Relaxed surfaces of Th5SrSb3 (I4/mmm)

Miller indices refer to the conventional cell with roughly a = 4.6 Å, c = 52.9 Å. A slab's termination, or an adsorbate's site, needn't be the most stable one. Unless it was free, the lattice is the bulk crystal's, which may come from another functional.

A (001) slab (6 Sb, 2 Sr and 10 Th atoms), relaxed in r2SCAN+rVV10:
18
Lattice="4.6119 0 0 0 4.6119 0 0 0 39.3426" pbc="T T F"
Sr 0 0 7.831
Sb 2.306 2.306 8.543
Th 2.306 0 11.011
Th 0 2.306 11.011
Sb 2.306 2.306 13.437
Th 0 0 14.008
Th 2.306 2.306 16.691
Sb 0 0 17.238
Th 2.306 0 19.671
Th 0 2.306 19.671
Sb 0 0 22.105
Th 2.306 2.306 22.651
Th 0 0 25.335
Sb 2.306 2.306 25.905
Th 2.306 0 28.332
Th 0 2.306 28.332
Sb 2.306 2.306 30.799
Sr 0 0 31.511

A (116) slab (24 Sb, 8 Sr and 40 Th atoms), relaxed in r2SCAN+rVV10:
72
Lattice="6.5222 0 0 0 28.1707 0 0 0 26.2548" pbc="T T F"
Sb 0 6.957 7.773
Sr 3.261 7.725 7.926
Sb 0 16.801 7.987
Sb 0 26.021 7.966
Th 3.261 26.425 8.42
Th 1.666 4.201 8.496
Th 4.857 4.201 8.496
Th 1.687 14.039 8.541
Th 4.835 14.039 8.541
Th 3.261 17.2 8.466
Th 1.687 23.245 8.537
Th 4.835 23.245 8.537
Sr 0 10.252 8.85
Sb 3.261 11.066 9.02
Sb 3.261 1.381 9.14
Sb 3.261 20.35 9.086
Th 0 0.777 9.22
Th 0 19.742 9.212
Sb 3.261 5.906 10.863
Sb 3.261 24.767 11.035
Sr 0 6.61 11.133
Sb 3.261 15.482 11.059
Th 0 16.073 11.2
Th 0 25.343 11.202
Th 1.64 3.052 11.598
Th 4.882 3.052 11.598
Th 1.63 12.648 11.565
Th 4.892 12.648 11.565
Th 1.635 21.95 11.59
Th 4.887 21.95 11.59
Sr 3.261 9.138 11.971
Th 3.261 18.62 12.039
Th 3.261 27.874 12.036
Sb 0 9.801 12.235
Sb 0 0.253 12.337
Sb 0 19.135 12.304
Sb 0 14.327 13.918
Sb 0 4.779 14.019
Sb 0 23.616 13.951
Th 3.261 14.877 14.219
Th 3.261 24.131 14.216
Sr 3.261 5.442 14.283
Th 1.63 1.932 14.69
Th 4.892 1.932 14.69
Th 1.64 11.528 14.657
Th 4.882 11.528 14.657
Th 1.635 20.801 14.665
Th 4.887 20.801 14.665
Sr 0 7.971 15.122
Th 0 17.407 15.053
Th 0 26.677 15.055
Sb 3.261 17.984 15.22
Sb 3.261 27.269 15.195
Sb 3.261 8.675 15.392
Th 0 13.803 17.035
Th 0 23.009 17.043
Sb 3.261 13.199 17.115
Sb 3.261 3.514 17.235
Sb 3.261 22.401 17.168
Sr 0 4.328 17.405
Th 1.687 0.541 17.714
Th 4.835 0.541 17.714
Th 1.687 19.506 17.718
Th 4.835 19.506 17.718
Th 1.666 10.379 17.758
Th 4.857 10.379 17.758
Th 3.261 16.326 17.835
Th 3.261 25.551 17.788
Sr 3.261 6.855 18.329
Sb 0 16.73 18.289
Sb 0 25.95 18.268
Sb 0 7.623 18.482

A (100) slab (30 Sb, 10 Sr and 50 Th atoms), relaxed in r2SCAN+rVV10:
90
Lattice="4.6119 0 0 0 52.8347 0 0 0 24.8438" pbc="T T F"
Th 0 8.633 7.608
Sr 2.306 14.481 7.642
Sr 2.306 38.354 7.642
Th 0 44.202 7.608
Sb 2.306 10.921 7.712
Th 0 18.148 7.721
Th 0 26.417 7.658
Th 0 34.687 7.721
Sb 2.306 41.914 7.712
Th 0 0 7.809
Sb 2.306 6.29 7.856
Sb 2.306 24.099 7.86
Sb 2.306 28.736 7.86
Sb 2.306 46.544 7.856
Th 2.306 3.067 8.155
Th 2.306 20.902 8.24
Th 2.306 31.933 8.24
Th 2.306 49.768 8.155
Sb 0 15.245 9.939
Sb 0 37.59 9.939
Sr 0 11.827 10.001
Th 2.306 17.685 10.046
Th 2.306 35.149 10.046
Sr 0 41.008 10.001
Th 2.306 0 10.119
Th 0 5.596 10.099
Th 2.306 8.63 10.135
Th 0 23.362 10.11
Th 0 29.472 10.11
Th 2.306 44.204 10.135
Th 0 47.239 10.099
Sb 0 2.36 10.185
Th 2.306 26.417 10.151
Sb 0 50.475 10.185
Sb 0 20.057 10.27
Sb 0 32.778 10.27
Th 0 0 12.422
Th 2.306 2.966 12.422
Sb 2.306 6.213 12.422
Th 0 8.657 12.422
Sb 2.306 11.108 12.422
Sr 2.306 14.51 12.422
Th 0 17.582 12.422
Th 2.306 20.718 12.422
Sb 2.306 23.96 12.422
Th 0 26.417 12.422
Sb 2.306 28.875 12.422
Th 2.306 32.117 12.422
Th 0 35.253 12.422
Sr 2.306 38.325 12.422
Sb 2.306 41.726 12.422
Th 0 44.177 12.422
Sb 2.306 46.622 12.422
Th 2.306 49.868 12.422
Sb 0 20.057 14.574
Sb 0 32.778 14.574
Th 2.306 0 14.724
Sb 0 2.36 14.659
Th 0 5.596 14.745
Th 2.306 8.63 14.709
Th 0 23.362 14.734
Th 2.306 26.417 14.693
Th 0 29.472 14.734
Th 2.306 44.204 14.709
Th 0 47.239 14.745
Sb 0 50.475 14.659
Sr 0 11.827 14.843
Th 2.306 17.685 14.798
Th 2.306 35.149 14.798
Sr 0 41.008 14.843
Sb 0 15.245 14.905
Sb 0 37.59 14.905
Th 2.306 20.902 16.604
Th 2.306 31.933 16.604
Th 2.306 3.067 16.689
Th 2.306 49.768 16.689
Th 0 0 17.035
Sb 2.306 6.29 16.988
Sb 2.306 24.099 16.984
Sb 2.306 28.736 16.984
Sb 2.306 46.544 16.988
Sb 2.306 10.921 17.132
Th 0 18.148 17.123
Th 0 34.687 17.123
Sb 2.306 41.914 17.132
Th 0 8.633 17.236
Sr 2.306 14.481 17.201
Th 0 26.417 17.185
Sr 2.306 38.354 17.201
Th 0 44.202 17.236

A (118) slab (24 Sb, 8 Sr and 40 Th atoms), relaxed in r2SCAN+rVV10:
72
Lattice="6.5222 0 0 3.2611 29.4624 0 0 0 26.9758" pbc="T T F"
Sb 6.522 18.352 7.807
Sr 6.522 11.936 7.968
Th 4.836 15.554 8.044
Th 8.209 15.554 8.044
Sb 3.261 12.603 8.203
Th 3.261 18.682 8.339
Sb 6.522 27.439 8.881
Th 4.835 24.627 9.142
Th 8.209 24.627 9.142
Th 6.522 21.097 9.409
Sb 3.261 21.704 9.362
Th 3.261 27.783 9.385
Sb 3.261 6.902 9.656
Sr 6.522 7.577 9.948
Th 1.604 4.116 10.178
Th 4.918 4.116 10.178
Th 3.261 0.693 10.527
Sb 6.522 1.288 10.554
Sr 3.261 10.156 10.736
Sb 3.261 16.664 10.706
Th 1.634 13.789 10.889
Th 4.888 13.789 10.889
Th 6.522 17.242 10.918
Sb 6.522 10.819 11.165
Sb 3.261 25.846 11.798
Th 4.887 22.994 12.03
Th 8.158 22.994 12.03
Th 6.522 26.4 12.032
Th 3.261 19.64 12.091
Sb 6.522 20.122 12.408
Sb 6.522 5.591 12.717
Sr 3.261 6.294 13.003
Th 1.618 2.714 13.172
Th 4.904 2.714 13.172
Th 3.261 28.776 13.213
Sb 6.522 15.186 13.411
Sb 6.522 29.3 13.565
Th 1.643 12.31 13.804
Th 4.879 12.31 13.804
Th 3.261 15.71 13.762
Sr 6.522 8.73 13.973
Sb 3.261 9.433 14.259
Sb 6.522 24.364 14.568
Th 6.522 18.086 14.944
Th 4.887 21.492 14.946
Th 8.158 21.492 14.946
Th 3.261 24.846 14.885
Sb 3.261 18.64 15.177
Sb 3.261 4.204 15.811
Th 1.627 1.235 16.086
Th 4.895 1.235 16.086
Th 6.522 27.244 16.058
Sr 6.522 4.868 16.239
Sb 3.261 27.822 16.27
Sb 3.261 13.735 16.422
Th 6.522 14.33 16.449
Th 1.657 10.908 16.798
Th 4.865 10.908 16.798
Sr 3.261 7.447 17.028
Sb 6.522 8.122 17.319
Th 3.261 16.704 17.591
Sb 3.261 22.782 17.614
Th 6.522 23.39 17.567
Th 4.835 19.859 17.833
Th 8.209 19.859 17.833
Sb 6.522 17.048 18.095
Th 3.261 25.805 18.637
Sb 6.522 2.421 18.773
Th 4.836 28.932 18.931
Th 8.209 28.932 18.931
Sr 3.261 3.088 19.008
Sb 6.522 26.135 19.169

A (101) slab (18 Sb, 6 Sr and 30 Th atoms), relaxed in r2SCAN+rVV10 with the first 20 atoms held:
54
Lattice="4.6119 0 0 -2.306 26.5178 0 0 0 29.1033" pbc="T T F"
Sb 2.306 10.462 12.104
Sr 2.306 13.899 12.404
Th 0 17.106 12.684
Th 2.306 20.079 12.944
Sb 2.306 23.293 13.224
Th 0 25.716 13.436
Sb 0 1.621 13.647
Th 0 4.835 13.928
Th 2.306 7.807 14.187
Sr 0 11.014 14.467
Sb 0 14.451 14.767
Th 2.306 16.906 14.982
Sb 0 19.319 15.192
Th 0 22.554 15.475
Th 2.306 25.515 15.733
Th 2.306 1.959 15.992
Sb 2.306 5.194 16.274
Th 0 7.607 16.485
Sb 2.306 10.061 16.699
Sr 2.306 13.498 16.999
Sr 2.306 14.551 7.694
Th 0 17.937 8.083
Sb 2.306 23.83 8.662
Th 0 26.147 8.693
Th 2.306 20.638 8.761
Sb 0 1.919 9.08
Th 2.306 7.866 9.573
Th 0 5.06 9.702
Sr 0 11.338 9.752
Sb 0 14.917 10.09
Th 2.306 17.342 10.342
Sb 0 19.692 10.744
Th 0 22.939 10.865
Th 2.306 25.922 11.163
Th 2.306 2.397 11.398
Sb 2.306 5.614 11.823
Th 0 8.021 11.859
Th 0 16.722 17.24
Th 2.306 19.73 17.544
Sb 2.306 22.955 17.723
Th 0 25.299 18.012
Sb 0 1.14 18.139
Th 0 4.343 18.471
Th 2.306 7.371 18.732
Sr 0 10.703 19.439
Sb 0 14.235 19.383
Th 2.306 16.479 19.742
Sb 0 18.844 19.73
Th 0 22.074 19.686
Th 2.306 1.61 20.229
Th 2.306 25.085 20.296
Sb 2.306 4.768 20.777
Th 0 7.037 21.299
Sb 2.306 9.182 21.403

A (114) slab (24 Sb, 8 Sr and 40 Th atoms), relaxed in r2SCAN+rVV10 with the first 29 atoms held:
72
Lattice="6.5222 0 0 3.2611 27.2106 0 0 0 28.192" pbc="T T F"
Th 3.261 23.543 11.847
Sb 6.522 24.068 11.976
Sb 3.261 10.782 12.055
Th 4.892 17.648 12.071
Th 8.153 17.648 12.071
Sr 6.522 11.516 12.236
Sr 3.261 14.132 12.882
Th 1.631 7.999 13.048
Th 4.892 7.999 13.048
Sb 3.261 1.58 13.142
Sb 6.522 14.865 13.063
Th 6.522 2.104 13.272
Th 3.261 4.712 13.915
Sb 6.522 5.257 14.05
Th 4.892 26.038 14.142
Th 8.153 26.038 14.142
Sb 6.522 19.609 14.234
Th 3.261 20.154 14.369
Th 6.522 22.761 15.013
Sb 3.261 23.286 15.142
Sb 6.522 10.001 15.221
Th 4.892 16.866 15.237
Th 8.153 16.866 15.237
Sr 3.261 10.734 15.402
Sr 6.522 13.35 16.048
Th 1.631 7.218 16.214
Th 4.892 7.218 16.214
Sb 3.261 14.083 16.229
Sb 6.522 0.798 16.308
Th 1.501 0.431 7.841
Th 5.021 0.431 7.841
Sb 6.522 21.271 7.973
Th 3.261 21.714 8.392
Sb 3.261 24.881 8.728
Sb 6.522 11.512 8.881
Th 4.837 18.604 8.875
Th 8.207 18.604 8.875
Th 6.522 24.335 8.864
Sr 3.261 12.303 8.976
Sr 6.522 14.915 9.655
Sb 3.261 15.735 9.741
Sb 6.522 2.448 9.93
Th 1.668 8.824 9.855
Th 4.854 8.824 9.855
Th 3.261 2.834 10.274
Sb 3.261 6.044 10.797
Th 6.522 5.503 10.913
Th 4.881 26.839 10.975
Th 8.164 26.839 10.975
Sb 3.261 20.356 11.178
Th 6.522 20.93 11.261
Th 3.261 1.326 16.419
Th 6.522 3.933 17.036
Sb 3.261 4.512 17.103
Th 6.522 19.395 17.375
Th 4.858 25.212 17.414
Th 8.186 25.212 17.414
Sb 3.261 18.813 17.464
Th 3.261 21.971 17.949
Sb 6.522 22.444 18.295
Th 4.858 16.044 18.424
Th 8.187 16.044 18.424
Sb 3.261 9.142 18.537
Sr 6.522 9.955 18.629
Sr 3.261 12.569 19.31
Th 6.522 0.629 19.397
Th 1.687 6.282 19.406
Th 4.835 6.282 19.406
Sb 6.522 13.358 19.403
Sb 3.261 0.003 19.471
Th 3.261 3.139 19.886
Sb 6.522 3.628 20.325

A (103) slab (18 Sb, 6 Sr and 30 Th atoms), relaxed in r2SCAN+rVV10 with the first 18 atoms held:
54
Lattice="4.6119 0 0 -2.306 27.3081 0 0 0 28.2262" pbc="T T F"
Th 0 4.305 12.271
Sr 2.306 13.497 12.295
Th 0 22.68 12.316
Th 2.306 7.192 13.027
Th 0 16.611 13.11
Th 2.306 25.556 13.069
Th 2.306 1.123 13.822
Sr 0 10.306 13.843
Th 2.306 19.498 13.866
Sb 2.306 4.264 14.644
Sb 0 13.644 14.717
Sb 2.306 22.619 14.683
Th 0 6.608 15.258
Th 2.306 16.027 15.341
Th 0 24.971 15.3
Sb 0 0.016 15.916
Sb 2.306 8.991 15.882
Sb 0 18.37 15.955
Sr 2.306 14.92 7.732
Th 0 4.967 8.217
Th 2.306 7.659 8.232
Th 0 23.563 8.277
Th 2.306 26.534 8.536
Th 0 18.173 8.64
Sr 0 11.35 9.151
Th 2.306 2.252 9.481
Th 2.306 20.747 9.616
Sb 0 14.901 10.168
Sb 2.306 5.372 10.363
Sb 2.306 23.856 10.373
Th 0 7.744 10.67
Th 2.306 17.237 10.804
Th 0 26.153 10.837
Sb 2.306 10.14 11.287
Sb 0 1.146 11.464
Sb 0 19.512 11.569
Th 0 3.13 16.642
Th 0 21.521 16.735
Sr 2.306 12.293 16.854
Th 2.306 6.025 17.428
Th 2.306 24.386 17.448
Th 0 15.431 17.484
Th 2.306 18.446 18.308
Th 0 27.304 18.282
Sr 0 9.157 18.712
Sb 2.306 3.134 18.979
Sb 2.306 21.568 19.092
Sb 0 12.68 19.29
Th 0 5.233 19.933
Th 0 23.787 19.897
Th 2.306 14.849 20.006
Sb 0 17.122 20.219
Sb 2.306 26.056 20.214
Sb 2.306 7.334 20.383

A (114) slab (24 Sb, 8 Sr and 40 Th atoms), relaxed in r2SCAN+rVV10 with the first 28 atoms held:
72
Lattice="6.5222 0 0 3.2611 27.2106 0 0 0 28.2997" pbc="T T F"
Sb 6.522 5.257 11.978
Th 4.892 26.038 12.071
Th 8.153 26.038 12.071
Sb 6.522 19.609 12.163
Th 3.261 20.154 12.297
Th 6.522 22.761 12.941
Sb 6.522 10.001 13.15
Sb 3.261 23.286 13.071
Th 4.892 16.866 13.165
Th 8.153 16.866 13.165
Sr 3.261 10.734 13.331
Sr 6.522 13.35 13.977
Th 1.631 7.218 14.142
Th 4.892 7.218 14.142
Sb 6.522 0.798 14.237
Sb 3.261 14.083 14.158
Th 3.261 1.323 14.366
Th 6.522 3.93 15.01
Sb 3.261 4.475 15.144
Th 4.892 25.256 15.237
Th 8.153 25.256 15.237
Sb 3.261 18.827 15.329
Th 6.522 19.372 15.463
Th 3.261 21.98 16.107
Sb 6.522 22.504 16.237
Sb 3.261 9.219 16.316
Th 4.892 16.084 16.331
Th 8.153 16.084 16.331
Th 1.78 8.683 7.818
Th 4.742 8.683 7.818
Sb 6.522 2.383 7.944
Th 3.261 2.825 8.351
Sb 3.261 5.966 8.777
Th 6.522 5.439 8.856
Th 4.945 26.917 8.871
Th 8.099 26.917 8.871
Sb 3.261 20.495 9.017
Th 6.522 20.96 9.404
Sb 3.261 10.806 9.847
Sb 6.522 24.126 9.797
Th 4.954 17.818 9.923
Th 8.09 17.818 9.923
Th 3.261 23.551 9.943
Sr 6.522 11.529 10.1
Sr 3.261 14.193 10.746
Sb 6.522 14.969 10.839
Th 1.639 7.994 10.971
Th 4.883 7.994 10.971
Sb 3.261 1.527 11.153
Th 6.522 2.099 11.245
Th 3.261 4.698 11.863
Sr 6.522 9.934 16.544
Sr 3.261 12.544 17.17
Th 6.522 0.544 17.362
Th 1.668 6.379 17.422
Th 4.854 6.379 17.422
Sb 6.522 13.326 17.357
Sb 6.522 27.177 17.504
Th 3.261 3.131 17.932
Sb 6.522 3.607 18.275
Th 3.261 18.616 18.469
Th 4.952 24.373 18.463
Th 8.092 24.373 18.463
Sb 6.522 18.027 18.575
Th 6.522 21.205 19.015
Sb 3.261 21.678 19.392
Sb 6.522 8.422 19.499
Th 4.926 15.261 19.53
Th 8.118 15.261 19.53
Sr 3.261 9.166 19.774
Sr 6.522 11.73 20.384
Sb 3.261 12.579 20.516

A (102) slab (30 Sb, 10 Sr and 50 Th atoms), relaxed in r2SCAN+rVV10 with the first 38 atoms held:
90
Lattice="4.6119 0 0 0 53.6338 0 0 0 28.6563" pbc="T T F"
Th 0 25.627 11.992
Th 0 52.444 11.992
Sr 0 40.363 12.223
Sb 0 14.29 12.353
Sb 2.306 28.023 12.41
Th 2.306 1.739 12.503
Th 2.306 16.717 12.777
Th 2.306 43.534 12.777
Th 2.306 31.201 12.965
Sb 2.306 4.937 13.061
Sb 0 19.103 13.194
Th 0 46.474 13.29
Th 0 7.324 13.478
Th 0 34.141 13.478
Th 0 22.302 13.752
Sb 0 49.652 13.845
Sb 2.306 9.751 13.902
Sr 2.306 37.312 14.031
Th 2.306 25.231 14.263
Th 2.306 52.047 14.263
Sr 2.306 13.149 14.495
Sb 2.306 40.71 14.625
Sb 0 0.81 14.681
Th 0 28.159 14.774
Th 0 16.321 15.049
Th 0 43.137 15.049
Th 0 3.988 15.236
Sb 0 31.358 15.333
Sb 2.306 45.524 15.465
Th 2.306 19.26 15.562
Th 2.306 6.927 15.749
Th 2.306 33.744 15.749
Th 2.306 48.723 16.024
Sb 2.306 22.438 16.117
Sb 0 36.171 16.173
Sr 0 10.098 16.303
Th 0 24.834 16.535
Th 0 51.651 16.535
Sb 0 15.603 7.719
Th 2.306 17.738 7.973
Th 2.306 44.552 8.43
Sb 0 19.925 8.728
Th 0 47.415 9.188
Sb 0 50.593 9.312
Th 0 23.027 9.539
Th 2.306 52.909 9.535
Sr 2.306 14.088 9.67
Th 2.306 26.067 9.712
Sb 2.306 41.757 10.006
Sb 0 1.506 10.153
Th 0 29.033 10.545
Th 0 44.005 10.546
Th 0 17.18 10.557
Sb 0 32.25 10.839
Th 0 4.594 10.953
Th 2.306 34.624 11.011
Sb 2.306 46.294 11.046
Th 2.306 7.422 11.113
Th 2.306 20.139 11.065
Th 2.306 49.535 11.443
Sr 0 10.787 11.648
Sb 0 36.81 11.589
Sb 2.306 23.307 11.663
Sb 2.306 27.156 16.86
Sr 0 39.658 16.864
Th 2.306 0.933 17.082
Sb 0 13.596 17.098
Th 2.306 43.013 17.36
Sb 2.306 4.177 17.47
Th 2.306 16.016 17.471
Th 2.306 30.319 17.46
Th 0 45.861 17.582
Sb 0 18.301 17.679
Th 0 21.492 18.013
Th 0 33.288 17.967
Th 0 6.482 18.061
Sb 0 48.95 18.373
Sb 2.306 8.861 18.528
Th 2.306 24.422 18.82
Sr 2.306 36.376 18.855
Th 0 27.429 18.987
Th 2.306 51.192 18.999
Sr 2.306 12.225 19.14
Sb 0 53.497 19.209
Th 0 3.049 19.354
Sb 0 30.536 19.79
Th 2.306 5.636 20.289
Th 2.306 32.724 20.54
Sb 0 34.855 20.807
Sr 0 8.982 20.968

A (101) slab (36 Sb, 12 Sr and 60 Th atoms), relaxed in r2SCAN+rVV10:
108
Lattice="4.6119 0 0 0 53.0356 0 0 0 29.4033" pbc="T T F"
Th 0 0.644 7.994
Sb 2.306 6.622 8.424
Th 0 8.956 8.38
Sb 0 33.166 8.386
Th 2.306 35.485 8.392
Th 2.306 3.401 8.577
Sb 2.306 11.219 8.685
Th 0 30.054 8.668
Sb 0 37.747 8.695
Sr 2.306 14.753 8.875
Sr 0 41.271 8.885
Th 0 18.349 9.334
Th 2.306 44.873 9.335
Sb 0 50.753 9.837
Sb 2.306 24.248 9.867
Th 0 26.579 9.876
Th 2.306 21.052 10.049
Th 0 47.56 10.048
Th 2.306 0.078 10.113
Sb 2.306 28.88 10.455
Sb 0 2.46 10.56
Th 0 5.703 10.616
Th 2.306 32.198 10.618
Th 2.306 8.724 10.896
Th 0 35.227 10.888
Sr 0 11.909 11.034
Sr 2.306 38.422 11.04
Sb 0 15.329 11.227
Sb 2.306 41.845 11.234
Th 2.306 17.73 11.582
Th 0 44.247 11.588
Sb 0 20.079 12.042
Sb 2.306 46.593 12.045
Th 0 23.365 12.06
Th 2.306 49.868 12.096
Th 2.306 26.324 12.41
Th 0 52.84 12.449
Th 0 29.344 12.666
Th 2.306 2.844 12.782
Sb 2.306 6.095 12.948
Sb 0 32.604 12.966
Th 0 8.529 13.159
Th 2.306 35.039 13.153
Sb 2.306 10.965 13.388
Sb 0 37.475 13.387
Sr 2.306 14.321 13.566
Sr 0 40.836 13.568
Th 0 17.42 13.951
Th 2.306 43.936 13.952
Th 2.306 20.45 14.258
Th 0 46.977 14.26
Sb 2.306 23.692 14.435
Sb 0 50.198 14.492
Th 0 26.135 14.686
Th 2.306 52.617 14.717
Sb 2.306 28.553 14.911
Sb 0 2.024 14.968
Th 0 5.265 15.145
Th 2.306 31.774 15.144
Th 2.306 8.296 15.452
Th 0 34.816 15.452
Sr 0 11.394 15.838
Sr 2.306 37.916 15.836
Sb 0 14.751 16.015
Sb 2.306 41.277 16.017
Th 2.306 17.187 16.244
Th 0 43.712 16.25
Sb 2.306 46.147 16.437
Sb 0 19.62 16.455
Th 0 22.871 16.621
Th 2.306 49.407 16.737
Th 2.306 25.912 16.954
Th 0 52.427 16.994
Th 2.306 2.351 17.343
Th 0 28.883 17.308
Sb 2.306 5.637 17.361
Sb 0 32.158 17.358
Th 0 7.986 17.821
Th 2.306 34.505 17.815
Sb 2.306 10.387 18.176
Sb 0 36.906 18.169
Sr 2.306 13.807 18.369
Sr 0 40.329 18.363
Th 0 16.992 18.508
Th 2.306 43.525 18.516
Th 2.306 20.013 18.787
Sb 2.306 23.255 18.843
Th 0 46.553 18.785
Sb 0 49.872 18.948
Th 0 25.638 19.29
Th 0 4.663 19.355
Th 2.306 31.191 19.355
Sb 0 1.468 19.537
Th 2.306 52.173 19.528
Sb 2.306 27.998 19.566
Th 2.306 7.367 20.069
Th 0 33.879 20.068
Sr 0 10.963 20.528
Sr 2.306 37.48 20.518
Sb 0 14.496 20.718
Sb 2.306 41.005 20.708
Th 2.306 48.698 20.736
Th 0 22.314 20.827
Th 2.306 16.76 21.024
Sb 0 19.094 20.979
Th 0 43.266 21.012
Sb 2.306 45.585 21.017
Th 2.306 25.071 21.409

A (112) slab (24 Sb, 8 Sr and 40 Th atoms), relaxed in r2SCAN+rVV10:
72
Lattice="6.5222 0 0 0 26.6179 0 0 0 27.9703" pbc="T T F"
Sb 0 2.441 7.863
Th 1.483 17.997 8.108
Th 5.039 17.997 8.108
Th 3.261 2.993 8.237
Sb 3.261 6.154 8.301
Th 0 5.532 8.49
Sb 3.261 11.025 8.84
Sr 0 11.756 8.783
Th 1.683 26.527 9.093
Th 4.839 26.527 9.093
Sr 3.261 14.435 9.182
Sb 0 15.262 9.186
Sb 0 20.172 10.001
Th 1.602 8.402 10.074
Th 4.921 8.402 10.074
Th 3.261 20.6 10.283
Sb 3.261 23.831 10.317
Th 0 23.323 10.571
Sb 3.261 1.983 11.163
Th 0 2.604 11.167
Th 1.62 17.454 11.287
Th 4.902 17.454 11.287
Th 3.261 5.231 11.47
Sb 0 5.886 11.579
Sb 0 10.633 12.06
Sr 3.261 11.389 12.162
Sr 0 14.044 12.441
Th 1.637 25.999 12.36
Th 4.885 25.999 12.36
Sb 3.261 14.778 12.552
Sb 3.261 19.579 13.27
Th 0 20.191 13.316
Th 1.637 8.058 13.454
Th 4.886 8.058 13.454
Th 3.261 22.859 13.586
Sb 0 23.433 13.714
Sb 0 1.587 14.257
Th 3.261 2.161 14.384
Th 1.637 16.962 14.517
Th 4.886 16.962 14.517
Th 0 4.828 14.654
Sb 3.261 5.441 14.7
Sb 3.261 10.242 15.419
Sr 0 10.976 15.529
Th 1.637 25.638 15.611
Th 4.885 25.638 15.611
Sr 3.261 13.631 15.808
Sb 0 14.387 15.91
Sb 0 19.133 16.392
Th 3.261 19.788 16.5
Th 1.62 7.565 16.684
Th 4.902 7.565 16.684
Th 0 22.416 16.803
Sb 3.261 23.036 16.807
Th 0 1.697 17.4
Sb 3.261 1.189 17.653
Th 3.261 4.419 17.687
Th 1.602 16.618 17.897
Th 4.921 16.618 17.897
Sb 0 4.848 17.969
Sb 0 9.758 18.784
Sr 3.261 10.585 18.789
Th 1.683 25.111 18.877
Th 4.839 25.111 18.877
Sb 3.261 13.995 19.13
Sr 0 13.263 19.187
Th 0 19.487 19.48
Sb 3.261 18.866 19.67
Th 3.261 22.027 19.734
Th 1.483 7.022 19.862
Th 5.039 7.022 19.862
Sb 0 22.579 20.108
